Relaxed structures: Pm-3m CsPbBr3(100) on Pm-3m BaZrO3(100)

1 cell of CsPbBr3(100) on 2 of BaZrO3(100), with [001] along [011]; the film is strained by +0.9% and +0.9% in the plane and +0.0% along its normal. The learned potential PET-MAD placed the film on the substrate, for up to three pairs of terminations. DFT then relaxed up to 6 Å on each side of the interface, with the rest of the substrate held and the rest of the film rigid, and the same atoms of each slab alone.

The interface (10 Ba, 12 Br, 4 Cs, 30 O, 4 Pb and 10 Zr atoms), relaxed in r2SCAN+rVV10:
70
Lattice="4.1947 4.1947 0 -4.1947 4.1947 0 0 0 56" pbc="T T F"
O 2.089 2.092 7.212
O 2.089 6.287 7.212
Ba -4.188 4.197 7.362
Ba 0.007 4.197 7.362
Zr -2.097 2.097 9.254
O -0.001 2.091 9.28
O -2.1 4.192 9.28
O 2.095 4.192 9.28
Zr -2.097 6.291 9.254
O -0.001 6.285 9.28
Ba -4.195 4.194 11.427
Ba 0 4.194 11.427
O -2.098 6.291 11.404
O 2.097 6.29 11.404
Zr -2.097 2.097 13.494
O 0 2.097 13.494
Zr 2.097 2.097 13.494
O -2.097 4.195 13.494
O 2.097 4.195 13.494
O 0 6.292 13.494
Ba 0 0 15.591
O -2.097 2.097 15.591
O 2.097 2.097 15.591
Ba 0 4.195 15.591
Zr -2.097 2.097 17.689
O 0 2.097 17.689
Zr 2.097 2.097 17.689
O -2.097 4.195 17.689
O 2.097 4.195 17.689
O 0 6.292 17.689
Ba 0 0 19.786
O -2.097 2.097 19.786
O 2.097 2.097 19.786
Ba 0 4.195 19.786
Zr -2.097 2.1 21.873
O 0.001 2.081 21.87
O -2.081 4.195 21.857
O 2.087 4.195 21.89
Zr -2.098 6.29 21.872
O 0.001 6.31 21.878
O -2.088 2.13 23.982
Ba -0.005 4.194 23.988
Ba 4.194 4.194 24.034
O -2.103 6.262 23.982
Zr 2.094 2.102 26.015
O 0.007 2.162 26.003
O -2.019 4.197 26.036
O 2.062 4.197 25.955
O 0.007 6.239 25.985
Zr 2.093 6.287 26.014
Pb -0.052 4.185 27.985
Br 2.117 2.128 28.83
Br 2.11 6.269 28.83
Br -0.029 4.194 31.075
Cs -4.14 4.19 31.369
Br -2.084 2.096 34.003
Pb 0.013 4.193 34.003
Br -2.084 6.29 34.003
Cs -4.181 4.193 36.943
Br 0.013 4.193 36.943
Br -2.084 2.096 39.883
Pb 0.013 4.193 39.883
Br -2.084 6.29 39.883
Cs -4.181 4.193 42.822
Br 0.013 4.193 42.822
Br -2.092 2.103 45.705
Br -2.097 6.286 45.71
Pb 0.008 4.201 45.889
Cs -4.179 4.196 48.123
Br -0.007 4.195 48.777

The strained slab of Pm-3m CsPbBr3(100) alone (12 Br, 4 Cs and 4 Pb atoms), relaxed in r2SCAN+rVV10:
20
Lattice="4.1947 4.1947 0 -4.1947 4.1947 0 0 0 33.6" pbc="T T F"
Pb 0.028 4.197 6.542
Br -2.078 6.285 6.845
Br -2.079 2.091 6.85
Cs -4.161 4.181 9.289
Br 0.015 4.188 9.339
Br -2.084 2.098 12.318
Pb 0.013 4.196 12.318
Br -2.084 6.293 12.318
Cs -4.182 4.196 15.258
Br 0.013 4.196 15.258
Br -2.084 2.098 18.197
Pb 0.013 4.196 18.197
Br -2.084 6.293 18.197
Cs -4.182 4.196 21.137
Br 0.013 4.196 21.137
Br -2.092 2.106 24.02
Br -2.097 6.288 24.025
Pb 0.008 4.204 24.204
Cs -4.18 4.198 26.438
Br -0.007 4.198 27.092

The interface (10 Ba, 12 Br, 4 Cs, 30 O, 4 Pb and 10 Zr atoms), relaxed in r2SCAN+rVV10:
70
Lattice="4.1947 4.1947 0 -4.1947 4.1947 0 0 0 56" pbc="T T F"
O 0.002 2.095 6.953
O -2.094 4.192 6.955
O 2.101 4.192 6.955
Zr -2.099 6.288 6.981
O 0.002 6.289 6.953
Zr 2.095 6.288 6.981
Ba -0.002 4.192 8.888
Ba 4.193 4.192 8.888
O -2.095 2.096 8.964
O -2.095 6.29 8.964
O 0.001 2.095 11.075
Zr 2.095 2.096 11.084
O -2.094 4.194 11.076
O 2.1 4.194 11.076
O 0.001 6.289 11.075
Zr 2.095 6.291 11.084
Ba 0 0 13.159
O -2.097 2.097 13.159
O 2.097 2.097 13.159
Ba 0 4.195 13.159
Zr -2.097 2.097 15.256
O 0 2.097 15.256
Zr 2.097 2.097 15.256
O -2.097 4.195 15.256
O 2.097 4.195 15.256
O 0 6.292 15.256
Ba 0 0 17.354
O -2.097 2.097 17.354
O 2.097 2.097 17.354
Ba 0 4.195 17.354
Zr -2.097 2.097 19.451
O 0 2.097 19.451
Zr 2.097 2.097 19.451
O -2.097 4.195 19.451
O 2.097 4.195 19.451
O 0 6.292 19.451
Ba -0.002 4.19 21.523
O 2.093 6.28 21.53
Ba 0.001 8.384 21.523
O 2.103 2.123 21.558
O 0.014 2.093 23.639
O -2.106 4.207 23.6
O 2.102 4.176 23.696
Zr -2.099 6.281 23.652
O -0.016 6.276 23.661
Zr 2.095 6.278 23.693
Ba -0.041 4.149 25.601
Ba 0.028 8.359 25.599
O -2.074 2.216 25.67
O -2.111 6.243 25.839
Pb -2.1 6.28 28.291
Br -0.013 0.016 28.832
Br 0.02 4.213 28.833
Br -2.091 6.286 31.341
Cs -2.11 2.125 31.555
Br -0.004 0.012 34.263
Pb 2.093 2.11 34.263
Br -0.004 4.207 34.263
Cs -2.101 2.11 37.202
Br 2.093 2.11 37.202
Br -0.004 0.012 40.142
Pb 2.093 2.11 40.142
Br -0.004 4.207 40.142
Cs -2.101 2.11 43.081
Br 2.093 2.11 43.081
Br -0.011 0.02 45.964
Br -0.017 4.202 45.969
Pb 2.088 2.118 46.148
Cs -2.099 2.112 48.382
Br 2.073 2.112 49.037

The interface (10 Ba, 12 Br, 4 Cs, 30 O, 4 Pb and 10 Zr atoms), relaxed in r2SCAN+rVV10:
70
Lattice="4.1947 4.1947 0 -4.1947 4.1947 0 0 0 56" pbc="T T F"
O 2.089 2.092 6.974
O 2.089 6.287 6.974
Ba -4.188 4.197 7.124
Ba 0.007 4.197 7.124
Zr -2.097 2.097 9.016
O -0.001 2.091 9.041
O -2.1 4.192 9.041
O 2.095 4.192 9.041
Zr -2.097 6.291 9.016
O -0.001 6.285 9.041
Ba -4.195 4.194 11.189
Ba 0 4.194 11.189
O -2.098 6.291 11.166
O 2.097 6.29 11.166
Zr -2.097 2.097 13.256
O 0 2.097 13.256
Zr 2.097 2.097 13.256
O -2.097 4.195 13.256
O 2.097 4.195 13.256
O 0 6.292 13.256
Ba 0 0 15.353
O -2.097 2.097 15.353
O 2.097 2.097 15.353
Ba 0 4.195 15.353
Zr -2.097 2.097 17.451
O 0 2.097 17.451
Zr 2.097 2.097 17.451
O -2.097 4.195 17.451
O 2.097 4.195 17.451
O 0 6.292 17.451
Ba 0 0 19.548
O -2.097 2.097 19.548
O 2.097 2.097 19.548
Ba 0 4.195 19.548
Zr 2.101 2.107 21.612
O 2.113 4.197 21.572
O -0.001 6.276 21.587
Zr 2.088 6.285 21.644
O 0 2.117 21.677
O -2.113 4.198 21.687
O 2.193 2.227 23.726
Ba -0.008 4.195 23.809
Ba 4.188 4.198 23.806
O 2.01 6.19 23.765
O 0.012 2.089 25.618
O -2.108 4.218 25.58
Zr 2.083 2.093 25.681
Zr 2.084 6.29 25.788
O 2.112 4.2 25.934
O -0.006 6.322 25.903
Br -1.406 2.926 28.523
Cs 3.454 3.591 28.877
Br 1.179 1.359 31.438
Pb -1.051 3.321 31.448
Br 1.064 5.446 31.679
Br -1.074 3.316 34.385
Cs 3.121 3.316 34.385
Br 1.023 1.218 37.325
Pb -1.074 3.316 37.325
Br 1.023 5.413 37.325
Br -1.074 3.316 40.264
Cs 3.121 3.316 40.264
Br 1.023 1.218 43.204
Pb -1.074 3.316 43.204
Br 1.023 5.413 43.204
Br -1.077 3.311 46.193
Cs 3.127 3.307 46.196
Br 1.019 1.212 48.671
Br 1.013 5.408 48.66
Pb -1.079 3.314 49.012

The strained slab of Pm-3m CsPbBr3(100) alone (12 Br, 4 Cs and 4 Pb atoms), relaxed in r2SCAN+rVV10:
20
Lattice="4.1947 4.1947 0 -4.1947 4.1947 0 0 0 33.6" pbc="T T F"
Br -1.207 3.242 6.535
Cs 3.251 3.495 7.211
Pb -1.066 3.379 9.431
Br 1.095 1.344 9.571
Br 1.036 5.482 9.586
Br -1.087 3.351 12.469
Cs 3.107 3.351 12.469
Br 1.01 1.253 15.408
Pb -1.087 3.351 15.408
Br 1.01 5.448 15.408
Br -1.087 3.351 18.348
Cs 3.107 3.351 18.348
Br 1.01 1.253 21.287
Pb -1.087 3.351 21.287
Br 1.01 5.448 21.287
Br -1.09 3.345 24.277
Cs 3.114 3.341 24.279
Br 1 5.443 26.743
Br 1.006 1.247 26.755
Pb -1.092 3.349 27.095
